Relaxed surfaces of LiSn3 (Pm-3m)

Miller indices refer to the conventional cell with roughly a = 4.6 Å. A slab's termination, or an adsorbate's site, needn't be the most stable one. Unless it was free, the lattice is the bulk crystal's, which may come from another functional.

A (311) slab (8 Li and 24 Sn atoms), relaxed in r2SCAN+rVV10:
32
Lattice="6.4936 0 0 3.2468 10.7685 0 0 0 23.9712" pbc="T T F"
Sn 6.494 5.086 7.44
Sn 4.812 10.243 7.357
Sn 8.176 10.243 7.357
Li 3.247 4.858 7.535
Sn 3.247 1.875 8.39
Li 6.494 2.056 8.411
Sn 4.798 7.439 8.497
Sn 8.189 7.439 8.497
Sn 1.612 4.383 9.981
Sn 4.881 4.383 9.981
Li 6.494 9.778 10.042
Sn 3.247 9.892 10.042
Sn 1.696 1.525 11.128
Sn 4.797 1.525 11.128
Sn 6.494 6.875 11.099
Li 3.247 6.901 11.218
Li 6.494 3.867 12.753
Sn 4.943 9.244 12.843
Sn 8.044 9.244 12.843
Sn 3.247 3.894 12.872
Sn 6.494 0.877 13.93
Li 3.247 0.99 13.929
Sn 4.859 6.385 13.991
Sn 8.128 6.385 13.991
Sn 1.551 3.329 15.474
Sn 4.942 3.329 15.474
Li 3.247 8.712 15.561
Sn 6.494 8.893 15.581
Li 6.494 5.91 16.436
Sn 3.247 5.683 16.531
Sn 1.565 0.526 16.614
Sn 4.929 0.526 16.614

A (111) slab (6 Li and 18 Sn atoms), relaxed in r2SCAN+rVV10:
24
Lattice="6.4936 0 0 3.2468 5.6237 0 0 0 27.5351" pbc="T T F"
Sn 1.599 0.923 7.249
Sn 4.895 0.923 7.249
Sn 3.247 3.777 7.249
Li 6.494 3.749 7.254
Sn 6.494 1.872 9.794
Sn 4.868 4.688 9.794
Sn 8.119 4.688 9.794
Li 3.247 1.875 9.857
Li 0 0 12.399
Sn 3.247 0.01 12.451
Sn 1.632 2.807 12.451
Sn 4.862 2.807 12.451
Sn 1.632 0.942 15.084
Sn 4.862 0.942 15.084
Sn 3.247 3.739 15.084
Li 6.494 3.749 15.136
Li 3.247 1.875 17.678
Sn 6.494 1.877 17.741
Sn 4.873 4.685 17.741
Sn 8.115 4.685 17.741
Li 0 0 20.281
Sn 4.895 2.826 20.286
Sn 8.093 2.826 20.286
Sn 6.494 5.595 20.286

A (100) slab (3 Li and 9 Sn atoms), relaxed in r2SCAN+rVV10 with the first 4 atoms held:
12
Lattice="4.5917 0 0 0 4.5917 0 0 0 25.7593" pbc="T T F"
Li 0 0 11.732
Sn 2.296 2.296 11.732
Sn 2.296 0 14.028
Sn 0 2.296 14.028
Li 0 0 7.125
Sn 2.296 2.296 7.118
Sn 2.296 0 9.263
Sn 0 2.296 9.263
Li 0 0 16.354
Sn 2.296 2.296 16.581
Sn 2.296 0 18.765
Sn 0 2.296 18.765

A (221) slab (14 Li and 42 Sn atoms), relaxed in r2SCAN+rVV10:
56
Lattice="6.4936 0 0 0 19.4809 0 0 0 24.994" pbc="T T F"
Sn 0 18.201 7.317
Li 3.247 18.103 7.383
Sn 1.581 15.589 8.024
Sn 4.913 15.589 8.024
Sn 1.616 5.706 8.172
Sn 4.878 5.706 8.172
Sn 0 3.077 8.618
Sn 3.247 12.818 8.639
Li 0 12.936 8.661
Li 3.247 2.962 8.856
Sn 1.605 0.353 9.362
Sn 4.889 0.353 9.362
Sn 1.568 10.315 9.507
Sn 4.926 10.315 9.507
Sn 0 7.583 10.125
Li 3.247 7.629 10.255
Li 0 17.219 10.302
Sn 3.247 17.235 10.285
Sn 1.652 14.513 10.887
Sn 4.842 14.513 10.887
Sn 1.53 4.653 10.985
Sn 4.964 4.653 10.985
Li 0 1.967 11.636
Sn 3.247 2.191 11.833
Sn 0 11.868 11.762
Li 3.247 11.918 11.851
Sn 1.623 9.199 12.497
Sn 4.87 9.199 12.497
Sn 1.623 18.94 12.497
Sn 4.87 18.94 12.497
Li 0 6.48 13.143
Sn 3.247 6.531 13.232
Sn 0 16.207 13.161
Li 3.247 16.431 13.358
Sn 1.717 13.745 14.009
Sn 4.777 13.745 14.009
Sn 1.595 3.886 14.107
Sn 4.899 3.886 14.107
Sn 0 1.164 14.709
Li 3.247 1.179 14.692
Li 0 10.77 14.739
Sn 3.247 10.815 14.869
Sn 1.679 8.084 15.487
Sn 4.815 8.084 15.487
Sn 1.642 18.045 15.632
Sn 4.852 18.045 15.632
Li 0 15.437 16.138
Li 3.247 5.462 16.333
Sn 0 5.581 16.355
Sn 3.247 15.321 16.376
Sn 1.631 12.692 16.822
Sn 4.863 12.692 16.822
Sn 1.666 2.81 16.97
Sn 4.827 2.81 16.97
Li 0 0.295 17.611
Sn 3.247 0.197 17.677

A (320) slab (18 Li and 54 Sn atoms), relaxed in r2SCAN+rVV10:
72
Lattice="9.1834 0 0 0 16.5556 0 0 0 25.7416" pbc="T T F"
Sn 2.34 7.35 7.4
Sn 9.181 15.843 7.464
Sn 6.961 10.662 7.861
Sn 2.316 10.313 8.045
Li 0.104 2.36 8.125
Li 4.482 2.305 8.339
Sn 0.077 5.57 8.409
Sn 7.02 13.818 8.355
Sn 4.546 5.542 8.462
Sn 2.145 13.935 8.533
Sn 6.844 0.41 9.028
Sn 2.218 0.379 9.251
Li 4.643 8.583 9.313
Li 9.177 8.624 9.307
Sn 4.597 11.884 9.308
Sn 0.054 11.874 9.445
Sn 6.913 3.579 9.694
Sn 2.291 3.814 9.75
Li 4.604 15.078 9.954
Sn 6.915 6.715 10.078
Sn 2.292 6.816 10.386
Li 9.134 15.078 10.424
Sn 6.883 10.054 10.88
Sn 9.154 1.736 11.029
Sn 2.372 10.242 11.091
Sn 4.597 1.878 11.204
Sn 6.842 13.218 11.411
Sn 2.326 13.294 11.545
Li 0.011 5.091 11.556
Li 4.507 5.217 11.705
Sn 6.859 16.434 12.042
Sn 9.18 8.404 12.445
Sn 4.616 8.471 12.396
Sn 2.292 0.008 12.458
Li 9.15 11.457 12.67
Sn 2.251 3.177 12.85
Sn 6.843 3.19 12.891
Li 4.559 11.466 13.071
Sn 6.884 6.36 13.284
Sn 0.024 14.453 13.346
Sn 4.589 14.519 13.297
Sn 2.267 6.489 13.7
Li 9.099 1.15 14.037
Li 4.603 1.276 14.186
Sn 6.918 9.629 14.197
Sn 2.25 9.705 14.33
Sn 0.005 4.489 14.537
Sn 4.562 4.632 14.713
Sn 6.964 12.681 14.651
Sn 2.291 12.87 14.862
Li 4.542 7.845 15.317
Sn 6.884 16.107 15.356
Sn 2.323 16.208 15.663
Li 0.012 7.845 15.787
Sn 6.883 2.554 15.991
Sn 2.322 2.789 16.047
Sn 4.646 11.049 16.296
Sn 0.005 11.04 16.433
Li 0.051 14.34 16.429
Li 4.585 14.299 16.435
Sn 6.81 5.989 16.491
Sn 2.253 5.958 16.714
Sn 6.737 8.988 17.209
Sn 4.669 0.798 17.332
Sn 9.138 0.826 17.28
Li 9.073 4.063 17.403
Sn 2.428 9.105 17.387
Li 4.696 4.007 17.616
Sn 6.908 12.611 17.696
Sn 2.369 12.261 17.88
Sn 4.589 7.08 18.278
Sn 6.932 15.573 18.342

A (320) slab (26 Li and 78 Sn atoms), relaxed in r2SCAN+rVV10:
104
Lattice="9.1834 0 0 0 16.5556 0 0 0 30.8356" pbc="T T F"
Sn 2.319 7.604 7.403
Sn 9.134 15.844 7.475
Sn 6.992 10.936 7.92
Li 0.077 2.531 8.062
Sn 2.298 10.642 8.082
Li 4.471 2.611 8.216
Sn 4.535 5.748 8.405
Sn 0.063 5.759 8.377
Sn 2.169 14.002 8.533
Sn 6.927 13.98 8.492
Sn 2.203 0.556 9.108
Sn 6.871 0.604 9.055
Li 4.631 8.806 9.198
Li 9.175 8.85 9.218
Sn 4.616 12.056 9.525
Sn 6.906 3.773 9.606
Sn 2.267 3.983 9.705
Sn 0.008 12.087 9.667
Sn 6.897 6.927 10.082
Li 4.571 15.256 10.063
Sn 2.297 6.985 10.352
Li 9.166 15.243 10.476
Sn 9.152 1.857 10.934
Sn 6.88 10.12 10.879
Sn 4.605 1.887 11.015
Sn 2.315 10.324 11.126
Li 0.008 5.216 11.511
Li 4.555 5.236 11.54
Sn 2.333 13.435 11.619
Sn 6.908 13.386 11.575
Sn 6.872 16.524 12.149
Sn 2.291 0.065 12.221
Sn 4.586 8.44 12.345
Sn 0.014 8.452 12.328
Sn 2.272 3.268 12.76
Sn 6.878 3.264 12.77
Li 9.127 11.547 12.83
Li 4.699 11.558 12.806
Sn 6.899 6.423 13.233
Sn 0.015 14.573 13.506
Sn 4.601 14.607 13.492
Sn 2.309 6.446 13.634
Li 9.153 1.245 13.991
Li 4.634 1.251 14.077
Sn 6.889 9.617 14.173
Sn 2.281 9.606 14.321
Sn 9.178 4.445 14.59
Sn 4.602 4.455 14.597
Sn 6.896 12.704 14.859
Sn 2.321 12.76 14.895
Li 9.162 7.6 15.382
Sn 2.33 15.938 15.433
Sn 6.922 15.9 15.403
Li 4.57 7.682 15.454
Sn 6.913 2.522 15.941
Sn 2.304 2.579 15.977
Sn 0.01 10.827 16.239
Sn 4.586 10.837 16.245
Sn 6.873 5.676 16.514
Sn 2.297 5.665 16.663
Li 0.043 14.031 16.759
Li 4.562 14.037 16.844
Sn 6.901 8.836 17.202
Sn 0.009 0.675 17.343
Sn 4.607 0.709 17.329
Sn 2.308 8.859 17.602
Li 0.107 3.724 18.03
Li 4.535 3.735 18.006
Sn 2.287 12.018 18.065
Sn 6.864 12.014 18.075
Sn 4.606 6.83 18.508
Sn 9.178 6.842 18.49
Sn 6.883 15.217 18.615
Sn 2.28 15.314 18.686
Sn 6.925 1.847 19.217
Sn 2.317 1.896 19.261
Li 9.147 10.046 19.295
Li 4.6 10.066 19.325
Sn 6.906 4.958 19.709
Sn 0.014 13.396 19.82
Sn 4.56 13.425 19.901
Sn 2.288 5.162 19.957
Li 4.574 0.039 20.36
Sn 6.888 8.297 20.484
Li 9.163 0.026 20.772
Sn 2.305 8.355 20.754
Sn 6.859 11.299 21.131
Sn 4.6 3.195 21.169
Sn 2.314 11.51 21.23
Sn 0.025 3.226 21.311
Li 4.583 6.432 21.617
Li 0.039 6.477 21.638
Sn 6.794 14.727 21.728
Sn 2.279 14.679 21.781
Sn 2.336 1.302 22.343
Sn 6.76 1.28 22.302
Sn 9.126 9.534 22.431
Sn 4.655 9.523 22.459
Li 9.062 12.671 22.62
Sn 6.89 4.64 22.754
Li 4.669 12.751 22.773
Sn 2.4 4.346 22.916
Sn 6.911 7.678 23.433
Sn 4.542 15.994 23.361

A (310) slab (8 Li and 24 Sn atoms), relaxed in r2SCAN+rVV10 with the first 12 atoms held:
32
Lattice="4.5917 0 0 0 14.5202 0 0 0 26.6222" pbc="T T F"
Sn 0 0 11.496
Li 0 7.26 11.496
Sn 2.296 5.082 12.222
Sn 2.296 12.342 12.222
Li 0 2.904 12.948
Sn 0 10.164 12.948
Sn 2.296 0.726 13.674
Sn 2.296 7.986 13.674
Sn 0 5.808 14.4
Li 0 13.068 14.4
Sn 2.296 3.63 15.126
Sn 2.296 10.89 15.126
Sn 0 12.551 7.375
Sn 2.296 10.492 7.788
Sn 0 8.313 8.483
Li 0 0.971 8.841
Sn 2.296 6.283 9.319
Sn 2.296 13.296 9.271
Sn 0 4.288 10.069
Li 0 11.171 10.112
Sn 2.296 9.158 10.578
Sn 2.296 2.132 10.811
Li 0 8.699 15.868
Sn 0 1.513 16.015
Sn 2.296 6.536 16.473
Sn 2.296 13.95 16.653
Li 0 4.424 17.179
Sn 0 11.626 17.315
Sn 2.296 9.59 17.946
Sn 2.296 2.292 17.971
Li 0 14.5 18.685
Sn 2.296 12.33 19.275

A (210) slab (7 Li and 21 Sn atoms), relaxed in r2SCAN+rVV10 with the first 10 atoms held:
28
Lattice="4.5917 0 0 0 10.2674 0 0 0 28.6543" pbc="T T F"
Sn 2.296 3.08 12.274
Li 0 8.214 12.274
Sn 0 1.027 13.3
Sn 2.296 6.16 13.3
Li 0 4.107 14.327
Sn 2.296 9.241 14.327
Sn 2.296 2.053 15.354
Sn 0 7.187 15.354
Li 0 0 16.381
Sn 2.296 5.134 16.381
Sn 2.296 8.256 7.342
Sn 2.296 0.846 8.309
Li 0 6.218 8.286
Sn 2.296 4.003 9.243
Sn 0 9.207 9.22
Li 0 1.94 10.227
Sn 2.296 7.124 10.231
Sn 0 5.043 11.101
Sn 2.296 0.009 11.353
Sn 0 3.081 17.235
Sn 2.296 8.457 17.636
Li 0 6.522 18.326
Sn 2.296 1.206 18.475
Sn 2.296 4.611 19.44
Sn 0 9.573 19.583
Li 0 2.575 20.103
Sn 2.296 7.549 20.621
Sn 0 5.533 21.252

A (310) slab (16 Li and 48 Sn atoms), relaxed in r2SCAN+rVV10:
64
Lattice="9.1834 0 0 0 14.5202 0 0 0 25.8962" pbc="T T F"
Sn 2.296 0.512 7.496
Sn 2.296 8.007 7.486
Sn 0.044 12.985 7.931
Sn 4.548 12.985 7.931
Li 0.264 5.705 8.181
Li 4.328 5.705 8.181
Sn 2.296 3.338 8.639
Sn 6.888 10.79 8.593
Sn 2.296 10.977 8.574
Sn 6.888 3.805 8.813
Sn 4.671 8.706 9.248
Sn 9.104 8.706 9.248
Li 4.634 1.335 9.414
Li 9.141 1.335 9.414
Sn 6.888 6.703 9.948
Sn 6.888 13.763 9.895
Sn 2.296 6.557 10.209
Sn 2.296 13.707 10.179
Sn 0.058 4.322 10.781
Sn 4.534 4.322 10.781
Li 0.07 11.682 10.804
Li 4.521 11.682 10.804
Sn 2.296 9.457 11.324
Sn 6.888 2.142 11.431
Sn 2.296 2.222 11.5
Sn 6.888 9.649 11.481
Li 0.056 7.349 12.213
Li 4.536 7.349 12.213
Sn 0.027 0.032 12.296
Sn 4.565 0.032 12.296
Sn 6.888 5.248 12.699
Sn 6.888 12.49 12.785
Sn 2.296 12.194 13.111
Sn 2.296 4.917 13.198
Sn 4.619 10.133 13.6
Sn 9.156 10.133 13.6
Li 4.647 2.815 13.683
Li 9.128 2.815 13.683
Sn 2.296 0.515 14.415
Sn 6.888 7.943 14.397
Sn 2.296 8.022 14.465
Sn 6.888 0.707 14.573
Sn 4.649 5.843 15.115
Sn 9.126 5.843 15.115
Li 4.662 13.003 15.092
Li 9.113 13.003 15.092
Sn 6.888 3.607 15.687
Sn 6.888 10.977 15.718
Sn 2.296 3.462 15.948
Sn 2.296 10.922 16.002
Li 0.042 8.829 16.482
Li 4.55 8.829 16.482
Sn 0.08 1.458 16.648
Sn 4.512 1.458 16.648
Sn 2.296 6.359 17.083
Sn 6.888 6.826 17.257
Sn 6.888 13.707 17.322
Sn 2.296 13.894 17.304
Li 4.855 4.459 17.716
Li 8.92 4.459 17.716
Sn 4.636 11.7 17.965
Sn 9.14 11.7 17.965
Sn 6.888 2.157 18.41
Sn 6.888 9.652 18.401
